Relaxed surfaces of LaSSb (P21/m)

Miller indices refer to the conventional cell with roughly a = 4.2 Å, b = 4.2 Å, c = 9.0 Å, beta = 89.7°. A slab's termination, or an adsorbate's site, needn't be the most stable one. Unless it was free, the lattice is the bulk crystal's, which may come from another functional.

A (001) slab (4 La, 4 S and 4 Sb atoms), relaxed in r2SCAN+rVV10:
12
Lattice="4.1729 0 0 0 4.1779 0 0 0 31.3972" pbc="T T F"
S 1.043 1.067 7.791
La 3.13 3.158 8.445
Sb 3.13 1.066 11.182
Sb 1.043 3.156 11.182
La 1.043 1.066 13.951
S 3.13 3.155 14.535
S 1.043 1.066 16.862
La 3.13 3.155 17.446
Sb 3.13 1.065 20.215
Sb 1.043 3.155 20.215
La 1.043 1.063 22.952
S 3.13 3.155 23.606

A (110) slab (20 La, 20 S and 20 Sb atoms), relaxed in r2SCAN+rVV10:
60
Lattice="9.0405 0 0 -0.0401 11.8099 0 0 0 30.4577" pbc="T T F"
Sb 9.005 1.56 7.882
Sb 8.999 4.377 7.908
La 2.74 2.962 9.448
S 5.681 8.856 9.388
S 3.341 11.766 9.439
La 6.187 0.054 9.494
S 5.584 2.957 9.495
S 3.363 5.948 9.455
La 6.175 5.853 9.513
La 2.895 8.855 9.581
Sb -0.029 10.365 10.639
Sb 9.024 1.445 10.724
Sb -0.008 7.356 10.704
Sb 9.017 4.457 10.769
La 2.764 0.025 12.307
S 5.697 0.005 12.308
S 3.324 2.953 12.329
La 6.264 2.957 12.324
La 2.74 5.873 12.324
S 5.679 5.899 12.329
S 3.348 8.856 12.324
La 6.29 8.855 12.283
Sb -0.009 7.385 13.63
Sb -0.019 10.309 13.607
Sb 0.002 1.512 13.778
Sb 0.001 4.401 13.822
S 5.684 2.948 15.245
La 2.766 2.957 15.248
La 6.29 5.907 15.232
La 2.73 8.845 15.225
S 5.662 8.849 15.206
S 3.336 11.803 15.213
La 6.255 11.795 15.21
S 3.358 5.903 15.251
Sb -0.021 10.351 16.636
Sb 0.019 1.43 16.68
Sb -0.011 7.367 16.828
Sb -0.001 4.443 16.851
S 3.363 2.937 18.149
S 5.673 5.896 18.134
S 3.341 8.852 18.129
La 6.281 8.879 18.134
La 2.756 11.795 18.133
S 5.697 11.799 18.128
La 6.297 2.917 18.151
La 2.731 5.897 18.175
Sb 0.036 1.497 19.734
Sb 0.003 10.294 19.689
Sb 0.009 4.387 19.819
Sb -0.012 7.396 19.754
La 6.125 5.896 20.877
La 2.846 8.899 20.945
La 2.874 2.888 20.964
S 5.679 2.986 21.019
S 5.657 8.804 21.003
S 3.436 11.795 20.963
La 6.281 11.79 21.009
S 3.34 5.896 21.069
Sb 0.022 10.375 22.55
Sb 0.055 1.382 22.576
